Relaxed structures from a DFT study of interstitial O near the interface of amorphous Al2O3 on amorphous InGaZnO4

They can include metastable forms and reference structures, such as a clean host or a free molecule. Learned potentials proposed many of the starting structures, and made any amorphous part.

A periodic cell (Al52Ga20In20O159Zn20, charge +2), relaxed in HSE06:
271
Lattice="11 0 0 0 11 0 0 0 25.6374" pbc="T T T"
Ga 8.337 3.704 0.213
O 7.523 9.439 0.245
O 0.283 9.93 0.257
In 2.535 3.829 0.425
O 5.634 7.139 0.605
Zn 6.928 0.228 0.745
Zn 3.535 0.519 0.675
Ga 5.67 5.223 0.838
O 9.196 5.267 0.839
In 0.096 6.132 1.042
In 9.387 9.104 0.995
O 5.767 3.181 1.118
In 3.592 7.55 1.091
O 1.429 7.738 1.14
O 3.856 5.266 1.393
Zn 10.886 2.933 1.599
O 0.321 0.999 1.726
O 3.028 2.174 1.667
O 8.971 2.71 1.66
O 3.328 9.811 1.654
Zn 1.426 9.658 1.869
O 0.924 4.466 2.155
O 5.858 0.39 2.448
O 6.777 5.442 2.417
O 8.709 10.619 2.445
O 9.547 7.613 2.494
Ga 5.753 2.23 2.627
Zn 8.684 5.812 2.65
Ga 10.275 0.33 3.057
O 4.193 7.575 3.127
Zn 4.118 4.755 3.28
Ga 2.741 2.009 3.46
O 0.308 9.754 3.51
Zn 8.771 2.899 3.565
O 6.011 5.24 3.625
In 4.193 9.814 3.555
O 0.838 6.721 3.701
O 4.462 2.802 3.892
O 7.016 2.314 3.986
O 9.615 4.624 3.999
Ga 0.89 4.859 4.018
Ga 10.577 8.031 3.972
In 7.278 10.885 4.115
O 2.854 0.353 4.182
Zn 2.652 7.136 4.249
O 1.491 2.997 4.365
In 5.955 7.224 4.436
O 5.98 9.281 4.376
O 9.977 1.442 4.5
O 2.836 5.215 4.623
Zn 1.517 10.204 5.046
O 7.894 6.881 5.131
O 2.861 8.831 5.125
Ga 5.641 2.412 5.478
O 8.661 10.037 5.472
Zn 0.15 2.706 5.726
O 10.511 8.055 5.787
O 6.383 0.777 5.868
In 8.941 5.208 5.852
O 0.472 4.893 5.987
O 4.866 6.845 6.163
In 2.659 4.038 6.346
O 6.251 4.036 6.343
In 9.689 0.446 6.511
O 4.076 2.37 6.554
In 8.568 8.255 6.638
O 0.74 10.723 6.747
O 7.608 3.838 6.752
Zn 0.308 6.625 6.873
In 3.76 8.348 6.956
Zn 2.751 0.953 7.124
O 9.804 2.47 7.129
O 1.491 2.528 7.225
O 4.067 10.4 7.326
Zn 5.382 5.536 7.436
O 9.325 6.333 7.561
O 1.7 7.753 7.678
In 6.294 10.817 7.667
O 6.973 8.798 7.829
O 3.813 4.533 8.005
Ga 0.793 9.377 8.02
O 8.361 0.355 8.164
In 8.067 2.485 8.465
Ga 4.351 2.766 8.522
O 6.053 1.975 8.612
O 10.108 9.085 8.716
In 0.159 3.041 8.83
O 4.254 8.319 9.03
O 3.326 1.198 9.116
Zn 8.365 5.586 9.155
O 6.171 5.899 9.2
Ga 3.873 10.225 9.249
O 1.981 9.791 9.41
O 9.233 3.883 9.489
O 10.922 1.114 9.58
Zn 2.268 7.585 9.643
In 6.318 8.155 9.707
O 5.682 10.442 9.768
O 1.566 3.93 10.024
In 9.335 10.935 10.044
Zn 1.653 0.577 10.141
Ga 9.991 7.948 10.236
O 4.492 3.449 10.349
O 8.292 7.168 10.315
Ga 4.82 5.273 10.407
O 0.488 6.942 10.43
Zn 6.08 1.302 10.533
O 8.057 1.523 10.57
O 3.366 6.442 10.696
Ga 2.825 3.082 11.174
O 9.767 9.413 11.379
In 1.075 5.305 11.645
O 2.158 1.474 11.715
O 3.397 9.361 11.84
In 9.097 2.767 11.867
O 5.918 8.508 11.931
O 5.518 5.947 12.021
Ga 4.259 7.531 11.977
Zn 7.595 6.315 12.096
O 5.231 1.235 12.227
O 10.862 3.664 12.278
O 8.107 4.531 12.417
Zn 4.978 10.353 12.443
O 2.81 4.343 12.478
O 10.105 1.039 12.82
Ga 0.934 1.264 13.066
Ga 9.815 8.993 13.193
O 8.312 7.802 13.266
Ga 2.291 9.096 13.331
O 0.547 8.274 13.444
Zn 4.321 4.933 13.454
O 3.295 7.339 13.496
Ga 5.909 2.049 13.689
O 7.772 2.181 13.739
O 0.49 5.621 13.656
Ga 6.696 8.465 13.803
O 1.554 10.747 13.893
O 5.853 3.852 14.007
Al 0.021 3.988 14.092
Al 7.726 4.068 14.08
O 6.224 10.204 14.075
O 0.997 2.534 14.334
Al 0.616 6.982 14.681
O 9.502 9.946 14.701
In 9.291 1.065 14.836
O 9.403 3.769 14.865
O 7.471 5.593 15.043
O 3.129 9.228 15.088
O 5.741 7.612 15.224
Al 3.651 7.507 15.327
O 5.3 1.462 15.365
O 4.134 5.701 15.354
Al 1.967 10.44 15.638
O 1.981 6.766 15.72
O 10.204 7.243 15.676
Al 6.159 10.943 15.684
O 3.07 3.412 15.833
Al 5.832 5.692 15.836
Al 1.408 2.525 16.085
O 0.655 4.268 16.078
Al 2.446 5.052 16.091
Al 8.629 6.503 16.087
O 7.79 0.344 16.226
Al 9.849 8.974 16.185
O 2.252 1 16.303
Al 4.59 2.769 16.416
O 8.177 8.252 16.384
O 0.52 9.647 16.367
O 10.534 1.871 16.475
Al 9.815 3.567 16.683
O 5.755 4.097 16.768
O 5.531 9.75 16.802
Al 6.507 8.218 16.942
O 8.926 5.137 17.206
O 8.078 2.805 17.264
O 3.954 7.666 17.291
O 6.656 6.386 17.366
Al 7.281 4.317 17.626
O 2.754 10.173 17.703
Al 7.886 1.153 17.792
O 4.299 1.934 17.926
O 2.509 5.217 17.855
Al 4.201 9.305 17.861
Al 2.643 1.054 18.136
O 1.54 2.575 18.055
Al 1.023 9.582 18.069
Al 2.735 6.875 18.338
O 10.326 3.51 18.504
O 10.169 9.084 18.472
Al 10.889 1.781 18.629
Al 1.154 4.298 18.641
O 1.377 7.951 18.582
O 6.479 0.526 18.664
O 9.325 0.801 18.742
O 6.718 8.483 18.724
O 0.868 0.191 18.824
O 0.123 5.742 18.909
Al 9.459 5.048 19.205
Al 7.204 6.777 19.15
O 7.457 4.741 19.332
O 8.943 6.834 19.318
Al 10.696 7.433 19.268
Al 5.109 1.504 19.467
O 4.553 9.343 19.645
Al 9.489 10.285 19.623
Al 6.383 9.958 19.798
O 3.344 0.885 19.886
O 3.478 6.729 19.936
O 1.903 4.224 20.331
O 0.457 1.901 20.436
O 5.962 6.386 20.369
O 5.971 2.795 20.451
O 8.007 10.149 20.493
Al 0.978 0.187 20.703
Al 4.853 7.761 20.734
Al 6.156 4.615 20.768
O 5.57 0.343 20.892
O 9.756 4.713 20.94
O 2.078 9.752 20.855
Al 3.759 10.47 20.943
Al 2.96 5.465 21.044
O 0.095 7.48 21.002
O 10.455 10.339 21.055
Al 1.32 2.981 21.455
O 6.205 8.782 21.467
O 4.387 4.569 21.645
Al 6.582 1.643 21.787
Al 0.059 5.77 21.793
Al 1.67 8.157 21.753
O 3.619 8.206 22.008
O 1.825 6.272 22.125
Al 7.615 9.598 22.122
O 8.25 2.291 22.2
Al 8.87 4.103 22.342
O 7.21 4.818 22.271
O 0.992 0.46 22.523
O 2.699 2.439 22.503
O 0.444 3.956 22.597
Al 10.62 10.219 22.843
O 3.867 10.911 22.765
Al 4.153 3.348 22.899
O 7.031 0.091 23.02
O 9.078 9.052 22.983
O 5.597 2.337 23.126
O 9.858 5.91 23.136
Al 2.464 0.833 23.293
O 0.795 8.863 23.269
Al 6.629 5.75 23.649
O 5.071 6.427 23.637
Al 4.157 7.883 23.626
Al 5.367 10.806 23.72
Al 8.649 1.626 23.813
Al 9.322 7.44 23.76
O 9.308 3.472 24.131
O 9.988 0.497 24.175
O 7.616 7.142 24.198
O 5.366 9.104 24.23
Al 0.075 3.966 24.277
O 4.085 3.474 24.676
O 2.855 8.041 24.784
O 2.13 0.57 24.968
Al 5.705 2.552 25.001
O 6.741 4.578 25.035
Al 1.073 8.438 24.998
O 1.108 5.11 25.137
O 5.196 0.75 25.242
O 7.503 1.922 25.165
O 10.317 7.691 25.22
Al 6.542 8.18 25.169
O 0.54 2.606 25.337
Al 0.412 0.764 25.482

A periodic cell (Al52Ga20In20O159Zn20, charge +2), relaxed in HSE06:
271
Lattice="11 0 0 0 11 0 0 0 25.6374" pbc="T T T"
O 7.487 9.438 0.218
O 0.224 9.873 0.245
Ga 8.241 3.691 0.287
In 2.489 3.857 0.434
Zn 6.853 0.218 0.634
Zn 3.496 0.498 0.666
O 5.616 7.155 0.655
Ga 5.708 5.276 0.975
In 9.328 9.064 1.001
O 5.816 3.183 1.148
O 8.882 5.27 1.106
In 10.851 6.098 1.081
In 3.496 7.456 1.066
O 1.319 7.649 1.122
O 3.82 5.237 1.377
O 8.976 2.606 1.626
Zn 10.877 2.849 1.563
O 3.28 9.778 1.611
O 0.341 0.94 1.739
O 3.026 2.187 1.661
Zn 1.399 9.566 1.834
O 0.767 4.442 2.153
O 5.79 0.314 2.342
O 9.55 7.54 2.483
O 8.754 10.554 2.458
Ga 5.761 2.131 2.587
O 6.275 5.43 2.819
Zn 8.349 5.815 2.938
Ga 10.325 0.226 3.071
O 4.069 7.543 3.079
Zn 4.316 4.703 3.238
Ga 2.767 2.005 3.449
Zn 8.774 2.785 3.514
O 0.378 9.688 3.536
In 4.179 9.743 3.49
O 0.849 6.639 3.772
O 7.071 2.071 3.916
O 4.539 2.752 3.896
Ga 10.598 7.985 3.938
Ga 0.556 4.795 3.99
In 7.208 10.79 4.023
O 9.614 4.447 4.087
O 6.022 9.114 4.095
O 2.889 0.342 4.163
In 5.881 7.058 4.2
Zn 2.652 7.026 4.315
O 1.56 3.077 4.361
O 10.05 1.284 4.586
O 3.401 5.306 4.751
O 7.868 6.528 4.917
Zn 1.616 10.188 5.095
O 2.936 8.78 5.17
O 8.502 9.876 5.372
Ga 5.678 2.31 5.471
Zn 0.165 2.521 5.702
O 10.375 8.048 5.731
O 6.129 0.57 5.791
O 6.953 3.679 5.925
O 0.592 4.944 5.948
In 8.9 4.82 6.028
In 2.615 4.053 6.173
O 5.297 7.092 6.21
In 9.684 0.117 6.422
In 8.35 8.022 6.4
O 4.226 2.655 6.668
Zn 0.259 6.676 6.746
O 0.691 10.613 6.734
O 9.671 3.007 6.976
In 3.842 8.349 6.992
O 1.493 2.467 7.13
O 6.973 4.205 7.294
Zn 2.903 1.054 7.377
Zn 5.802 5.84 7.492
O 9.238 6.276 7.481
O 4.016 10.434 7.593
O 1.689 7.746 7.667
In 6.23 10.797 7.714
O 3.042 5.398 7.781
O 7.16 8.878 7.883
O 8.462 0.47 8.024
Ga 0.907 9.371 8.118
O 4.264 4.863 8.315
In 8.121 2.531 8.473
O 6.133 1.855 8.593
Ga 4.579 2.899 8.568
In 0.2 3.2 8.739
O 10.232 9.173 8.847
O 4.471 8.153 8.989
O 3.247 1.778 9.233
Zn 8.51 5.645 9.25
Zn 2.2 6.585 9.256
O 6.436 6.017 9.352
O 2.032 9.986 9.428
O 10.923 1.273 9.463
O 9.283 3.892 9.568
Ga 3.869 9.786 9.645
In 6.538 8.195 9.762
O 1.627 4.089 9.936
O 5.682 10.384 9.866
Zn 1.667 0.742 10.047
In 9.456 10.95 9.972
Ga 10.165 7.997 10.327
O 4.796 3.497 10.398
Ga 5.009 5.326 10.421
O 0.512 6.78 10.379
O 8.471 7.23 10.413
Zn 6.134 1.274 10.549
O 8.113 1.479 10.526
O 3.487 6.408 10.655
Ga 2.965 3.063 10.95
O 9.881 9.484 11.426
O 2.148 1.561 11.659
In 1.12 5.233 11.715
O 3.517 9.399 11.665
In 9.127 2.768 11.833
Ga 4.327 7.508 11.928
O 5.993 8.508 11.967
O 5.585 5.982 12.096
Zn 7.701 6.341 12.141
O 5.264 1.228 12.23
O 10.882 3.65 12.322
O 2.895 4.267 12.362
O 8.141 4.53 12.414
Zn 5.125 10.339 12.424
O 10.129 1.056 12.815
Ga 0.96 1.332 13.014
Ga 2.338 9.13 13.24
Ga 9.86 9.058 13.227
O 8.38 7.829 13.313
Zn 4.353 4.872 13.397
O 3.304 7.442 13.419
O 0.585 8.298 13.426
Ga 5.933 2.044 13.69
O 7.795 2.182 13.724
O 0.539 5.618 13.696
Ga 6.748 8.461 13.833
O 1.616 10.778 13.796
O 5.879 3.843 14.015
Al 0.026 3.993 14.139
Al 7.74 4.068 14.071
O 6.283 10.208 14.09
O 0.986 2.525 14.358
Al 0.634 7.023 14.678
In 9.313 1.084 14.832
O 9.534 9.976 14.751
O 9.4 3.779 14.884
O 7.48 5.611 15.022
O 3.167 9.272 15.038
O 5.741 7.622 15.217
O 4.133 5.722 15.274
Al 3.668 7.542 15.284
O 5.305 1.464 15.361
Al 1.982 10.47 15.556
O 2.01 6.802 15.697
O 10.229 7.267 15.69
Al 6.177 10.955 15.69
O 3.074 3.43 15.821
Al 5.828 5.707 15.797
Al 1.416 2.538 16.095
O 0.66 4.282 16.08
Al 2.458 5.076 16.066
Al 8.648 6.519 16.06
O 7.798 0.38 16.229
Al 9.866 8.994 16.248
O 2.252 1.005 16.287
O 0.572 9.656 16.324
Al 4.594 2.781 16.398
O 8.173 8.254 16.368
O 10.527 1.886 16.498
Al 9.79 3.575 16.699
O 5.741 4.121 16.742
O 5.545 9.756 16.796
Al 6.507 8.216 16.938
O 8.917 5.161 17.2
O 8.058 2.841 17.281
O 3.953 7.683 17.275
O 6.634 6.387 17.358
Al 7.255 4.364 17.617
O 2.783 10.204 17.719
Al 7.873 1.183 17.793
O 2.505 5.237 17.835
O 4.301 1.96 17.915
Al 4.215 9.316 17.853
O 1.542 2.586 18.046
Al 1.063 9.612 18.024
Al 2.652 1.07 18.123
Al 2.725 6.897 18.318
O 10.139 9.106 18.371
O 10.324 3.527 18.5
Al 10.879 1.788 18.608
Al 1.14 4.317 18.614
O 1.363 7.978 18.554
O 6.466 0.543 18.654
O 9.309 0.817 18.741
O 6.698 8.491 18.72
O 0.853 0.194 18.806
O 0.109 5.765 18.869
Al 9.444 5.073 19.182
Al 7.183 6.785 19.151
Al 10.685 7.452 19.222
O 7.435 4.778 19.328
O 8.93 6.864 19.3
Al 5.105 1.531 19.461
O 4.539 9.358 19.645
Al 9.466 10.283 19.585
Al 6.362 9.976 19.788
O 3.337 0.919 19.873
O 3.44 6.746 19.931
O 1.851 4.243 20.326
O 0.431 1.897 20.42
O 5.964 2.822 20.45
O 5.932 6.405 20.371
O 7.99 10.147 20.475
Al 0.946 0.185 20.687
Al 4.82 7.777 20.737
Al 6.132 4.637 20.777
O 2.067 9.768 20.847
O 5.559 0.371 20.883
O 9.733 4.732 20.91
Al 3.741 10.506 20.92
Al 2.918 5.479 21.037
O 0.081 7.499 20.959
O 10.436 10.309 21.02
Al 1.261 2.996 21.444
O 6.166 8.804 21.472
O 4.341 4.582 21.644
Al 1.641 8.167 21.741
Al 6.566 1.679 21.802
Al 0.01 5.8 21.76
O 3.573 8.193 22.011
O 1.77 6.266 22.125
Al 7.574 9.625 22.109
O 8.237 2.338 22.235
O 7.172 4.842 22.288
Al 8.865 4.183 22.362
O 0.944 0.447 22.512
O 2.636 2.45 22.502
O 0.35 3.934 22.6
O 3.829 10.931 22.736
Al 10.58 10.208 22.823
Al 4.097 3.357 22.896
O 6.978 0.104 23.01
O 9.03 9.064 22.967
O 5.563 2.385 23.118
O 9.757 5.93 23.066
Al 2.416 0.831 23.282
O 0.736 8.836 23.262
Al 4.095 7.885 23.634
Al 6.557 5.743 23.676
O 5.007 6.435 23.664
Al 9.235 7.448 23.727
Al 5.316 10.812 23.699
Al 8.646 1.677 23.84
O 9.955 0.5 24.174
O 9.271 3.513 24.215
O 7.546 7.144 24.194
O 5.294 9.114 24.244
Al 0.052 3.889 24.291
O 4.014 3.459 24.675
O 2.779 7.993 24.779
O 2.099 0.504 24.95
Al 5.66 2.599 24.994
Al 0.991 8.363 24.992
O 6.657 4.586 25.068
O 5.14 0.779 25.206
O 7.454 1.93 25.155
O 0.96 5.087 25.191
O 10.215 7.637 25.203
Al 6.478 8.182 25.173
O 0.549 2.538 25.324
Al 0.39 0.697 25.474

A periodic cell (Al52Ga20In20O159Zn20, charge +1, net moment 1 μB), relaxed in HSE06:
271
Lattice="11 0 0 0 11 0 0 0 25.6374" pbc="T T T"
O 7.562 9.406 0.209
O 0.285 9.857 0.235
Ga 8.317 3.674 0.287
In 2.563 3.862 0.436
Zn 6.895 0.17 0.604
O 5.664 7.135 0.618
Zn 3.572 0.458 0.674
Ga 5.781 5.272 0.992
In 9.4 9.022 1.015
O 5.873 3.159 1.147
O 8.967 5.266 1.062
In 10.932 6.085 1.148
In 3.568 7.446 1.087
O 1.387 7.637 1.123
O 3.9 5.226 1.404
O 3.049 2.159 1.605
O 9.071 2.629 1.629
Zn 10.969 2.85 1.603
O 3.343 9.713 1.592
O 0.412 0.93 1.716
Zn 1.458 9.564 1.83
O 0.897 4.432 2.185
O 5.769 0.215 2.268
O 8.832 10.502 2.445
Ga 5.856 2.029 2.53
O 9.592 7.499 2.52
O 6.369 5.466 2.828
Zn 8.429 5.727 2.919
Ga 10.376 0.254 3.051
O 4.229 7.523 3.1
Zn 4.482 4.683 3.289
Ga 2.788 1.956 3.386
Zn 8.824 2.797 3.544
O 0.406 9.693 3.494
In 4.293 9.749 3.459
O 0.963 6.7 3.707
O 7.189 1.864 3.784
O 4.58 2.656 3.791
Ga 1.22 4.855 3.975
Ga 10.665 7.973 3.953
In 7.371 10.726 4.037
O 2.959 0.304 4.097
O 9.369 4.504 4.214
O 6.104 9.134 4.183
Zn 2.759 7.126 4.283
O 1.645 2.971 4.378
In 5.984 7.083 4.359
O 10.145 1.409 4.463
O 3.086 5.184 4.511
Zn 1.616 10.201 5.018
O 7.893 6.772 5.141
O 2.963 8.833 5.113
Ga 5.427 2.043 5.387
O 5.7 4.632 5.398
O 6.547 3.642 5.48
O 8.7 10.051 5.519
Zn 0.142 2.914 5.679
O 6.252 0.514 5.765
O 10.585 8.117 5.751
O 0.804 4.923 5.898
In 8.628 4.965 6.072
O 5.013 6.924 6.24
In 2.782 4.057 6.317
In 9.72 0.573 6.425
O 4.024 2.292 6.546
In 8.621 8.208 6.593
Zn 0.352 6.608 6.747
O 0.799 10.785 6.711
O 9.555 2.738 6.86
In 3.806 8.371 6.972
Zn 2.617 0.967 7.195
O 1.418 2.604 7.229
O 4.051 10.44 7.346
O 9.509 6.335 7.48
Zn 5.62 5.603 7.554
O 1.724 7.784 7.64
O 7.388 4.575 7.723
In 6.351 10.813 7.679
O 4.011 4.501 7.922
O 7.08 8.832 7.889
Ga 0.795 9.388 7.95
O 8.406 0.508 8.075
In 8.041 2.642 8.454
Ga 4.396 2.768 8.542
O 6.061 1.926 8.56
O 10.113 9.134 8.677
In 0.248 3.118 8.887
Zn 8.518 5.573 9.062
O 4.182 8.389 9.082
O 3.305 1.253 9.152
Ga 3.855 10.285 9.233
O 5.919 6.156 9.415
O 1.942 9.845 9.386
O 10.933 1.158 9.512
O 9.397 3.826 9.584
Zn 2.265 7.676 9.633
In 6.278 8.207 9.73
O 5.683 10.46 9.777
In 9.342 10.957 9.926
O 1.718 3.959 10.025
Zn 1.61 0.573 10.186
Ga 9.993 7.959 10.177
O 8.339 7.106 10.265
O 4.55 3.469 10.363
O 0.507 6.995 10.419
Zn 6.115 1.299 10.535
O 8.066 1.531 10.543
Ga 4.717 5.318 10.516
O 3.227 6.474 10.809
Ga 2.897 3.036 11.187
O 9.742 9.442 11.316
In 1.254 5.394 11.615
O 2.162 1.463 11.745
In 9.147 2.838 11.746
O 3.371 9.407 11.894
Zn 7.562 6.307 12.017
Ga 4.219 7.57 12.038
O 5.883 8.54 11.957
O 5.446 5.989 12.133
O 5.255 1.262 12.237
O 10.904 3.77 12.153
O 8.099 4.532 12.397
O 2.894 4.297 12.489
Zn 4.972 10.384 12.462
O 10.147 1.169 12.823
Ga 0.967 1.318 13.13
Ga 9.792 8.97 13.111
O 8.29 7.796 13.214
O 0.533 8.289 13.439
Ga 2.265 9.144 13.375
Zn 4.341 4.92 13.518
O 3.24 7.381 13.548
Ga 5.943 2.061 13.709
O 0.635 5.611 13.67
O 7.799 2.213 13.781
Ga 6.687 8.469 13.791
Al 10.993 4.018 13.912
O 5.88 3.856 14.038
O 1.518 10.786 13.963
Al 7.752 4.09 14.074
O 6.232 10.217 14.087
O 1.031 2.669 14.338
O 9.486 9.954 14.604
Al 0.65 6.99 14.673
In 9.291 1.073 14.81
O 9.469 3.892 14.835
O 7.467 5.609 15.043
O 3.102 9.256 15.132
O 5.743 7.637 15.232
O 5.316 1.472 15.384
O 4.137 5.728 15.383
Al 3.639 7.533 15.361
O 10.195 7.243 15.612
Al 1.947 10.458 15.708
Al 6.173 10.952 15.695
O 1.972 6.784 15.775
O 3.076 3.434 15.861
Al 5.841 5.713 15.853
Al 1.392 2.559 16.111
Al 2.47 5.075 16.145
Al 8.635 6.501 16.081
Al 9.83 8.982 16.063
O 7.818 0.315 16.23
O 2.241 1.036 16.318
O 10.528 1.897 16.389
Al 4.597 2.78 16.433
O 0.698 4.284 16.374
O 8.191 8.264 16.374
O 0.459 9.674 16.397
Al 9.848 3.589 16.675
O 5.756 4.116 16.787
O 5.527 9.769 16.813
Al 6.516 8.24 16.947
O 8.082 2.798 17.22
O 8.921 5.14 17.204
O 3.961 7.691 17.305
O 6.663 6.415 17.368
Al 7.295 4.301 17.626
O 2.715 10.182 17.69
Al 7.91 1.153 17.784
O 4.299 1.939 17.938
O 2.587 5.236 17.904
Al 4.184 9.334 17.859
O 1.523 2.55 18.113
Al 0.97 9.582 18.109
Al 2.633 1.068 18.159
Al 2.748 6.9 18.36
O 10.285 3.487 18.525
Al 1.123 4.328 18.516
O 1.38 7.955 18.589
O 10.186 9.082 18.578
O 6.494 0.539 18.655
Al 10.895 1.799 18.736
O 6.738 8.502 18.727
O 9.336 0.81 18.759
O 0.857 0.192 18.875
O 0.096 5.753 18.859
Al 9.455 5.042 19.217
Al 7.203 6.787 19.151
O 7.458 4.734 19.329
O 8.935 6.826 19.35
Al 10.69 7.429 19.285
Al 5.123 1.507 19.473
O 4.551 9.352 19.64
Al 9.49 10.299 19.663
Al 6.385 9.971 19.798
O 3.35 0.88 19.888
O 3.473 6.758 19.964
O 1.846 4.259 20.308
O 5.959 6.387 20.362
O 0.44 1.888 20.508
O 5.993 2.794 20.452
O 7.999 10.171 20.51
Al 0.968 0.171 20.753
Al 6.158 4.614 20.77
Al 4.854 7.763 20.75
O 5.579 0.35 20.887
O 9.778 4.691 20.941
O 2.07 9.74 20.862
Al 3.752 10.464 20.941
Al 2.946 5.458 21.024
O 0.115 7.447 21.009
O 10.437 10.345 21.107
Al 1.32 3.017 21.45
O 6.204 8.784 21.465
O 4.373 4.556 21.616
Al 6.605 1.652 21.802
Al 0.074 5.75 21.802
Al 1.675 8.14 21.768
O 3.621 8.229 22.02
Al 7.609 9.601 22.129
O 8.272 2.313 22.236
O 1.843 6.259 22.15
O 7.199 4.822 22.284
Al 8.883 4.162 22.376
O 2.691 2.438 22.495
O 1.003 0.414 22.567
O 0.457 3.966 22.629
O 3.867 10.919 22.744
Al 4.149 3.349 22.891
Al 10.617 10.192 22.885
O 7.01 0.082 23.012
O 9.062 9.037 22.994
O 5.615 2.379 23.114
O 9.802 5.895 23.094
Al 2.474 0.834 23.306
O 0.772 8.805 23.282
O 5.048 6.413 23.612
Al 4.143 7.867 23.635
Al 6.596 5.724 23.678
Al 9.288 7.419 23.749
Al 5.354 10.793 23.696
Al 8.701 1.666 23.843
O 9.996 0.483 24.193
O 9.325 3.491 24.192
O 7.59 7.119 24.187
O 5.35 9.096 24.241
Al 0.102 3.9 24.311
O 4.075 3.465 24.665
O 2.837 7.964 24.784
O 2.164 0.5 24.969
Al 5.719 2.596 24.992
Al 1.05 8.334 25.007
O 6.713 4.571 25.072
O 5.192 0.772 25.187
O 7.511 1.913 25.159
O 1.012 5.088 25.224
O 10.27 7.612 25.224
Al 6.541 8.168 25.166
O 0.593 2.537 25.322
Al 0.453 0.696 25.484
